Relaxed structures: Pa-3 PtP2(110) on I4/mmm Bi2O2Se(103)

2 cells of PtP2(110) on 3 of Bi2O2Se(103), with [1-1-1] along [3-3-1]; the film is strained by +4.5% and +2.0% in the plane and −2.0% along its normal. The learned potential PET-MAD placed the film on the substrate, for up to three pairs of terminations. DFT then relaxed up to 6 Å on each side of the interface, with the rest of the substrate held and the rest of the film rigid, and the same atoms of each slab alone.

The interface (48 Bi, 48 O, 88 P, 44 Pt and 24 Se atoms), relaxed in r2SCAN+rVV10:
252
Lattice="-5.8267 -8.4443 0 5.8267 -8.4443 0 0 0 57.6" pbc="T T F"
O -1.971 -10.204 7.069
O 1.914 -10.204 7.069
O -0.029 -1.759 7.069
Bi -1.965 -12.443 7.598
Bi 1.919 -12.443 7.598
Bi -0.023 -3.998 7.598
Se -0.012 -14.897 7.863
Bi -3.964 -9.367 7.902
Bi -0.08 -9.367 7.902
Bi 3.804 -9.367 7.902
Se -1.955 -6.453 7.863
Se 1.93 -6.453 7.863
O -0.02 -11.511 8.407
O -1.963 -3.067 8.407
O 1.922 -3.067 8.407
O -1.952 -12.75 9.793
O 1.933 -12.75 9.793
O -0.009 -4.306 9.793
Bi -3.889 -6.596 10.196
Bi -0.004 -6.596 10.196
Bi 3.88 -6.596 10.196
Se -1.916 -9.255 10.426
Se 1.968 -9.255 10.426
Se 0.026 -0.81 10.426
Bi -0.011 -11.906 10.746
Bi -1.953 -3.462 10.746
Bi 1.931 -3.462 10.746
O -0.008 -14.091 11.214
O -1.95 -5.647 11.214
O 1.934 -5.647 11.214
O -3.885 -7.039 12.578
O 0 -7.039 12.578
O 3.885 -7.039 12.578
Bi -3.884 -9.292 13.113
Bi 0 -9.292 13.113
Bi 3.885 -9.292 13.113
Se -1.942 -11.931 13.281
Se 1.942 -11.931 13.281
Se 0 -3.487 13.281
Bi 0 -14.57 13.448
Bi -1.942 -6.126 13.448
Bi 1.942 -6.126 13.448
O 0 -16.823 13.984
O -1.942 -8.379 13.984
O 1.942 -8.379 13.984
O -3.884 -9.719 15.389
O 0 -9.719 15.389
O 3.885 -9.719 15.389
Bi 0 -11.972 15.925
Bi -1.942 -3.528 15.925
Bi 1.942 -3.528 15.925
Se -3.884 -6.167 16.092
Se 0 -6.167 16.092
Se 3.885 -6.167 16.092
Bi -1.942 -8.806 16.26
Bi 1.942 -8.806 16.26
Bi 0 -0.362 16.26
O -1.942 -11.059 16.795
O 1.942 -11.059 16.795
O 0 -2.615 16.795
O 0 -12.4 18.201
O -1.942 -3.955 18.201
O 1.942 -3.955 18.201
Bi 0 -14.653 18.736
Bi -1.942 -6.208 18.736
Bi 1.942 -6.208 18.736
Se -3.884 -8.848 18.904
Se 0 -8.848 18.904
Se 3.885 -8.848 18.904
Bi -1.942 -11.487 19.071
Bi 1.942 -11.487 19.071
Bi 0 -3.042 19.071
O -1.942 -13.74 19.607
O 1.942 -13.74 19.607
O 0 -5.295 19.607
O 0 -15.08 21.012
O -1.942 -6.636 21.012
O 1.942 -6.636 21.012
Bi -1.942 -8.889 21.548
Bi 1.942 -8.889 21.548
Bi 0 -0.444 21.548
Se 0 -11.528 21.715
Se -1.942 -3.084 21.715
Se 1.942 -3.084 21.715
Bi -3.885 -5.723 21.883
Bi 0 -5.723 21.883
Bi 3.885 -5.723 21.883
O -3.884 -7.976 22.418
O 0 -7.976 22.418
O 3.885 -7.976 22.418
O -1.946 -9.229 23.831
O -0.023 -0.899 23.808
O 1.974 -9.246 23.851
Bi -1.845 -11.549 24.413
Bi 1.888 -11.499 24.429
Se -0.018 -14.192 24.481
Bi 0.054 -3.175 24.467
Bi -3.885 -8.43 24.631
Bi 3.918 -8.402 24.649
Bi -0.007 -8.337 24.645
Se -2.062 -5.799 24.626
Se 2.007 -5.817 24.608
O 0.006 -10.516 25.099
O -3.877 -10.631 25.17
O 3.917 -10.662 25.261
O -1.881 -12.028 26.569
O 1.928 -11.94 26.63
O 0.081 -3.558 26.7
Bi -3.795 -5.699 26.947
Bi 3.873 -5.619 27.099
Se 0 -0.342 27.337
Se -2.41 -8.336 27.443
Bi 3.912 -11.183 27.496
Bi -3.853 -11.064 27.547
Se 2.342 -8.658 27.712
Bi 0.149 -10.33 27.94
Bi 0.053 -5.84 27.855
O -2.087 -5.011 27.976
O 2.254 -4.932 28.29
O -0.12 -13.42 28.549
P 5.312 -7.777 29.275
P -0.341 -8.117 29.364
P -0.338 -13.056 30.088
P 1.127 -11.415 30.238
Pt -2.511 -8.167 30.159
Pt 3.228 -8.19 30.171
P 1.035 -2.958 30.21
Pt -2.551 -12.2 30.314
P -0.284 -4.686 30.254
Pt -2.486 -3.782 30.332
P -4.844 -8.111 30.845
P 0.996 -8.107 31.053
P -1.874 -10.222 31.189
P 3.953 -10.185 31.177
Pt 0.323 -14.479 32.003
P -3.243 -5.195 32.012
P 2.587 -5.173 32.042
Pt 0.359 -10.209 32.135
P -1.936 -6.962 32.077
P 3.888 -6.956 32.063
Pt 0.339 -6.032 32.12
Pt 0.346 -1.731 32.105
P -3.212 -10.209 32.962
P 2.636 -10.213 32.972
P -0.303 -12.361 33.163
P -0.304 -3.887 33.183
Pt -2.568 -12.357 34.049
P -4.848 -7.209 34.037
Pt -2.567 -3.907 34.047
P -0.31 -9.021 34.081
Pt -2.576 -8.123 34.064
Pt 3.259 -8.123 34.072
P 0.987 -7.229 34.084
P -0.301 -0.559 34.065
P 0.978 -12.347 34.943
P 0.978 -3.903 34.943
P -1.933 -6.012 35.147
P 3.894 -6.012 35.147
Pt 0.34 -14.459 36.035
P -1.929 -11.131 36.032
P 3.898 -11.131 36.032
Pt 0.34 -10.236 36.036
P -3.221 -9.333 36.034
P 2.605 -9.333 36.034
Pt 0.34 -6.015 36.035
Pt 0.34 -1.792 36.036
P -3.215 -6.012 36.924
P 2.612 -6.012 36.924
P -0.302 -8.126 37.123
P 5.524 -8.126 37.123
P -0.307 -13.247 38.014
Pt -2.573 -12.343 38.013
P 0.985 -11.449 38.014
Pt -2.575 -8.125 38.014
Pt 3.252 -8.125 38.014
P -0.307 -4.803 38.014
Pt -2.573 -3.899 38.013
P 0.985 -3.004 38.014
P -4.849 -8.125 38.901
P 0.978 -8.125 38.901
P -1.933 -10.234 39.105
P 3.894 -10.234 39.105
Pt 0.34 -14.458 39.994
Pt 0.34 -10.237 39.993
P -1.929 -6.909 39.99
P 3.898 -6.909 39.99
Pt 0.34 -6.014 39.994
P -3.221 -5.111 39.992
P 2.605 -5.111 39.992
Pt 0.34 -1.792 39.993
P -3.215 -10.235 40.882
P 2.612 -10.234 40.882
P -0.302 -12.348 41.081
P -0.302 -3.904 41.081
Pt -2.575 -12.347 41.972
P -0.307 -9.025 41.972
Pt -2.573 -8.121 41.971
Pt 3.253 -8.121 41.971
P -4.842 -7.227 41.973
P 0.985 -7.227 41.973
Pt -2.575 -3.902 41.972
P -0.307 -0.581 41.972
P 0.978 -12.347 42.859
P 0.978 -3.903 42.859
P -1.933 -6.012 43.063
P 3.894 -6.012 43.063
P -1.929 -11.131 43.948
P 3.898 -11.131 43.948
Pt 0.34 -14.459 43.951
Pt 0.34 -10.236 43.952
P -3.221 -9.333 43.95
P 2.605 -9.333 43.95
Pt 0.34 -6.015 43.951
Pt 0.34 -1.792 43.952
P -3.215 -6.012 44.84
P 2.612 -6.012 44.84
P -0.302 -8.126 45.039
P 5.524 -8.126 45.039
P -0.319 -13.199 45.881
Pt -2.574 -12.326 45.916
Pt -2.574 -8.14 45.946
Pt 3.252 -8.14 45.946
P -0.319 -4.754 45.881
Pt -2.574 -3.881 45.916
P 0.98 -11.415 45.956
P 0.98 -2.97 45.956
P -4.848 -8.159 46.81
P 0.978 -8.159 46.81
P -1.956 -10.249 47.121
P 3.87 -10.249 47.121
Pt 0.33 -14.456 47.759
Pt 0.33 -6.012 47.759
P -3.235 -5.167 47.779
P 2.592 -5.167 47.779
P -1.882 -6.883 47.867
P 3.945 -6.883 47.867
Pt 0.363 -10.227 48
Pt 0.363 -1.782 48
P -3.229 -10.3 48.949
P 2.598 -10.3 48.949
P -0.334 -12.43 49.091
P -0.334 -3.986 49.091
Pt -2.521 -8.125 49.647
Pt 3.306 -8.125 49.647
Pt -2.681 -12.542 49.684
P -4.697 -7.145 49.737
P 1.129 -7.145 49.737
Pt -2.681 -4.097 49.684
P -0.344 -8.862 49.939
P 5.483 -8.862 49.939
P 1.123 -13.337 50.577
P 1.123 -4.893 50.577

The strained slab of Pa-3 PtP2(110) alone (88 P and 44 Pt atoms), relaxed in r2SCAN+rVV10:
132
Lattice="-5.8267 -8.4443 0 5.8267 -8.4443 0 0 0 34.56" pbc="T T F"
P -0.439 -15.617 6.633
P -0.439 -7.172 6.633
P 1.041 -11.592 7.292
P 1.041 -3.148 7.292
P -0.425 -13.34 7.479
P -0.425 -4.896 7.479
Pt -2.615 -12.353 7.611
Pt -2.485 -7.901 7.591
Pt 3.342 -7.901 7.591
Pt -2.615 -3.908 7.611
P -4.846 -8.022 8.184
P 0.98 -8.022 8.184
P -1.915 -10.169 8.32
P 3.911 -10.169 8.319
Pt 0.297 -10.236 9.273
Pt 0.297 -1.791 9.273
P -3.284 -5.101 9.401
P 2.543 -5.101 9.401
Pt 0.32 -14.425 9.481
P -1.935 -6.823 9.476
P 3.892 -6.823 9.476
Pt 0.32 -5.98 9.481
P -3.217 -10.201 10.143
P 2.61 -10.201 10.143
P -0.316 -12.283 10.459
P -0.316 -3.839 10.459
Pt -2.582 -12.294 11.333
P -0.316 -9.028 11.301
Pt -2.589 -8.114 11.343
Pt 3.237 -8.113 11.343
Pt -2.582 -3.85 11.333
P -0.316 -0.583 11.301
P -4.848 -7.232 11.378
P 0.979 -7.232 11.378
P 0.969 -12.314 12.228
P 0.969 -3.87 12.228
P -1.942 -5.979 12.432
P 3.885 -5.979 12.432
Pt 0.331 -14.426 13.32
P -1.937 -11.098 13.317
P 3.889 -11.098 13.317
Pt 0.331 -10.203 13.321
P -3.23 -9.3 13.319
P 2.597 -9.3 13.319
Pt 0.331 -5.981 13.32
Pt 0.331 -1.759 13.321
P -3.224 -5.979 14.209
P 2.603 -5.979 14.209
P -0.311 -8.092 14.408
P 5.516 -8.092 14.408
P -0.316 -13.214 15.299
Pt -2.582 -12.31 15.298
P 0.976 -11.415 15.3
Pt -2.583 -8.091 15.299
Pt 3.243 -8.091 15.299
P -0.316 -4.77 15.299
Pt -2.582 -3.866 15.298
P 0.976 -2.971 15.3
P -4.858 -8.092 16.186
P 0.969 -8.092 16.186
P -1.942 -10.201 16.39
P 3.885 -10.201 16.39
Pt 0.331 -14.425 17.279
Pt 0.331 -10.203 17.278
P -1.937 -6.876 17.275
P 3.889 -6.876 17.275
Pt 0.331 -5.981 17.279
P -3.23 -5.078 17.277
P 2.597 -5.078 17.277
Pt 0.331 -1.759 17.278
P -3.224 -10.201 18.167
P 2.603 -10.201 18.167
P -0.311 -12.315 18.366
P -0.311 -3.87 18.366
Pt -2.583 -12.314 19.257
P -0.316 -8.992 19.257
Pt -2.582 -8.088 19.256
Pt 3.245 -8.088 19.256
P -4.85 -7.193 19.258
P 0.976 -7.193 19.258
Pt -2.583 -3.869 19.257
P -0.316 -0.548 19.257
P 0.969 -12.314 20.144
P 0.969 -3.87 20.144
P -1.942 -5.979 20.348
P 3.885 -5.979 20.348
Pt 0.331 -14.426 21.236
P -1.937 -11.098 21.233
P 3.889 -11.098 21.233
Pt 0.331 -10.203 21.237
P -3.23 -9.3 21.236
P 2.597 -9.3 21.236
Pt 0.331 -5.981 21.236
Pt 0.331 -1.759 21.237
P -3.224 -5.979 22.125
P 2.603 -5.979 22.125
P -0.311 -8.092 22.325
P 5.516 -8.092 22.325
P -0.327 -13.165 23.167
Pt -2.582 -12.292 23.201
P 0.972 -11.382 23.241
Pt -2.583 -8.107 23.231
Pt 3.244 -8.107 23.231
P -0.327 -4.721 23.167
Pt -2.582 -3.848 23.201
P 0.972 -2.937 23.241
P -4.857 -8.126 24.095
P 0.97 -8.126 24.095
P -1.965 -10.216 24.406
P 3.862 -10.216 24.406
Pt 0.321 -14.423 25.045
Pt 0.321 -5.978 25.045
P -3.243 -5.134 25.064
P 2.583 -5.134 25.064
P -1.891 -6.85 25.153
P 3.936 -6.85 25.153
Pt 0.354 -10.194 25.285
Pt 0.354 -1.749 25.285
P -3.237 -10.266 26.234
P 2.589 -10.266 26.234
P -0.343 -12.397 26.376
P -0.343 -3.952 26.376
Pt -2.53 -8.092 26.932
Pt 3.297 -8.092 26.932
Pt -2.69 -12.508 26.969
P -4.706 -7.112 27.022
P 1.121 -7.112 27.022
Pt -2.69 -4.064 26.969
P -0.353 -8.829 27.224
P 5.474 -8.828 27.224
P 1.115 -13.304 27.862
P 1.115 -4.86 27.862
